Relaxed point defects in InSc2Cu3O6 (P63/mcm)

Each is one defect in a periodic cell, named by the atoms that it adds and removes. Nearby atoms may have rearranged, and its site needn't be the most stable one. Unless it was free, the lattice is the bulk crystal's, which may come from another functional.

In in place of one Cu atom (Cu17In7O36Sc12, charge +1, atomic moments summing to 0.9 μB), loosely relaxed in r2SCAN:
72
Lattice="8.4422 4.8741 0 0 9.7482 0 0 0 11.4282" pbc="T T T"
In 8.42 4.876 0.039
In 5.625 9.75 0.009
Sc 8.428 11.372 0
In 2.796 4.874 0.05
O 1.849 3.181 1.035
O 4.73 4.878 1.037
O 7.452 6.548 1.041
O 1.856 6.577 1.033
O 4.649 8.068 1.013
O 1.913 9.748 0.975
O 7.535 9.749 1.04
O 4.641 11.428 1.02
O 7.454 12.951 1.043
Cu 1.854 3.17 2.853
Cu 4.778 4.897 2.855
Cu 1.881 6.601 2.853
Cu 7.369 6.589 2.856
Cu 4.752 7.918 2.854
In 2.804 9.667 2.858
Cu 7.541 9.749 2.854
Cu 4.693 11.53 2.855
Cu 7.385 12.911 2.857
O 1.852 3.181 4.673
O 4.735 4.876 4.673
O 7.454 6.545 4.672
O 1.858 6.574 4.674
O 4.653 8.065 4.696
O 1.914 9.747 4.739
O 7.538 9.748 4.669
O 4.646 11.427 4.69
O 7.456 12.951 4.671
Sc 5.62 3.258 5.743
In 2.799 4.874 5.658
In 8.422 4.875 5.675
Sc 5.623 6.492 5.744
Sc 8.427 8.126 5.715
In 5.628 9.748 5.7
Sc 8.431 11.371 5.71
Sc 2.796 1.642 5.824
Sc 2.797 8.106 5.847
O 0.896 4.877 6.732
O 6.533 4.874 6.75
O 6.58 8.094 6.747
O 6.579 11.406 6.745
O 0.92 1.664 6.752
O 3.761 3.248 6.752
O 3.76 6.495 6.755
O 0.916 8.085 6.753
O 3.738 9.751 6.76
Cu 0.89 1.682 8.569
Cu 3.761 3.287 8.568
Cu 0.9 4.871 8.567
Cu 6.534 4.871 8.571
Cu 3.765 6.453 8.568
Cu 0.882 8.067 8.569
Cu 6.596 8.084 8.569
Cu 3.768 9.75 8.568
Cu 6.6 11.424 8.569
O 0.916 1.663 10.386
O 3.76 3.249 10.384
O 0.894 4.877 10.402
O 6.532 4.873 10.392
O 3.759 6.496 10.381
O 0.913 8.086 10.385
O 6.578 8.093 10.392
O 3.737 9.752 10.377
O 6.577 11.407 10.394
Sc 2.794 1.643 11.312
Sc 2.795 8.108 11.288
Sc 5.618 3.259 11.397
Sc 5.621 6.494 11.395
Sc 8.425 8.127 11.422

In in place of one Sc atom (Cu18In7O36Sc11, charge -2), loosely relaxed in r2SCAN:
72
Lattice="8.4422 4.8741 0 0 9.7482 0 0 0 11.4282" pbc="T T T"
In 0 0.019 0
In 2.805 4.871 0.006
Sc 0.003 6.521 0.003
Sc 2.812 8.123 0.025
In 5.641 9.741 0.001
O 4.743 4.87 1.023
O 4.677 11.42 1.02
O 7.474 12.968 1.018
O 1.925 3.198 1.071
O 7.441 6.493 1.065
O 1.836 6.568 1.06
O 4.657 8.07 1.061
O 1.947 9.753 1.053
O 7.519 9.819 1.072
Cu 4.848 4.881 2.847
Cu 4.614 11.453 2.849
Cu 7.448 12.887 2.845
Cu 1.982 3.079 2.891
Cu 7.352 6.488 2.887
Cu 1.795 6.636 2.881
Cu 4.615 8.033 2.884
Cu 2.037 9.771 2.876
Cu 7.565 9.899 2.895
O 1.861 3.204 4.706
O 4.743 4.874 4.674
O 7.48 6.536 4.703
O 1.856 6.551 4.701
O 4.655 8.085 4.707
O 1.934 9.738 4.699
O 7.549 9.751 4.711
O 4.668 11.404 4.679
O 7.484 12.953 4.674
Sc 5.63 3.25 5.695
Sc 0.002 3.25 5.714
In 2.82 4.879 5.705
Sc 0.001 6.502 5.716
Sc 5.626 6.495 5.714
Sc 2.809 8.125 5.738
In 0.002 9.742 5.703
In 5.624 9.752 5.728
Sc 2.816 11.368 5.714
O 0.961 1.659 6.722
O 3.787 3.208 6.722
O 0.894 4.879 6.717
O 6.516 4.868 6.721
O 6.586 8.081 6.721
O 6.586 11.426 6.734
O 3.777 6.538 6.752
O 0.952 8.089 6.752
O 3.701 9.751 6.758
Cu 1.088 1.617 8.537
Cu 3.826 3.124 8.544
Cu 6.44 4.878 8.545
Cu 0.876 5.028 8.535
Cu 6.458 7.984 8.537
Cu 3.833 6.619 8.583
Cu 0.978 8.002 8.58
Cu 3.625 9.751 8.585
Cu 6.639 11.495 8.557
O 1.007 1.607 10.357
O 3.792 3.185 10.367
O 0.92 4.941 10.358
O 6.502 4.878 10.367
O 3.772 6.547 10.411
O 0.971 8.09 10.407
O 6.523 8.079 10.36
O 3.711 9.738 10.409
O 6.6 11.432 10.379
In 0.004 3.254 11.427
Sc 5.625 3.255 11.403
Sc 5.616 6.494 11.424
Sc 2.833 11.367 11.425

In in place of one Sc atom (Cu18In7O36Sc11, charge -1, atomic moments summing to 0.8 μB), loosely relaxed in r2SCAN:
72
Lattice="8.4422 4.8741 0 0 9.7482 0 0 0 11.4282" pbc="T T T"
In 2.808 4.873 0.007
Sc 0.004 6.519 0.001
Sc 5.617 6.492 -0.001
Sc 2.816 8.125 0.019
O 4.737 4.871 1.026
O 1.935 9.751 1.047
O 4.675 11.416 1.026
O 7.477 12.967 1.023
O 1.909 3.205 1.064
O 7.456 6.496 1.06
O 1.844 6.558 1.052
O 4.666 8.08 1.052
O 7.522 9.8 1.063
Cu 4.786 4.88 2.85
Cu 7.461 12.922 2.848
Cu 1.921 3.131 2.888
Cu 7.413 6.492 2.886
Cu 1.824 6.595 2.873
Cu 4.654 8.073 2.876
Cu 1.978 9.757 2.87
Cu 7.535 9.837 2.89
Cu 4.65 11.419 2.853
O 1.858 3.208 4.703
O 4.738 4.877 4.674
O 1.858 6.549 4.694
O 7.482 6.534 4.702
O 4.665 8.092 4.699
O 1.929 9.742 4.693
O 7.545 9.753 4.707
O 4.67 11.405 4.68
O 7.484 12.959 4.674
Sc 0 3.252 5.715
Sc 5.627 3.251 5.702
In 2.819 4.878 5.705
Sc 0.002 6.505 5.715
Sc 5.627 6.498 5.714
Sc 2.816 8.127 5.728
In 0.001 9.743 5.708
In 5.627 9.754 5.728
Sc 2.819 11.372 5.715
O 0.96 1.659 6.722
O 3.78 3.217 6.733
O 0.899 4.88 6.721
O 6.519 4.87 6.729
O 6.587 8.084 6.729
O 6.588 11.425 6.739
O 3.775 6.535 6.751
O 0.959 8.09 6.75
O 3.707 9.753 6.756
Cu 1.032 1.619 8.537
Cu 0.903 4.962 8.538
Cu 6.512 8.02 8.546
Cu 3.786 3.188 8.556
Cu 6.475 4.872 8.552
Cu 3.802 6.557 8.579
Cu 0.973 8.05 8.576
Cu 3.667 9.751 8.58
Cu 6.622 11.467 8.561
O 0.992 1.616 10.361
O 3.781 3.2 10.379
O 0.922 4.925 10.365
O 6.51 4.878 10.375
O 3.772 6.54 10.406
O 0.969 8.09 10.402
O 6.538 8.084 10.37
O 3.713 9.743 10.403
O 6.597 11.426 10.382
In 0.001 0.01 11.426
In 0.004 3.252 11.425
Sc 5.626 3.253 11.407
In 5.637 9.748 11.426
Sc 2.831 11.365 11.426
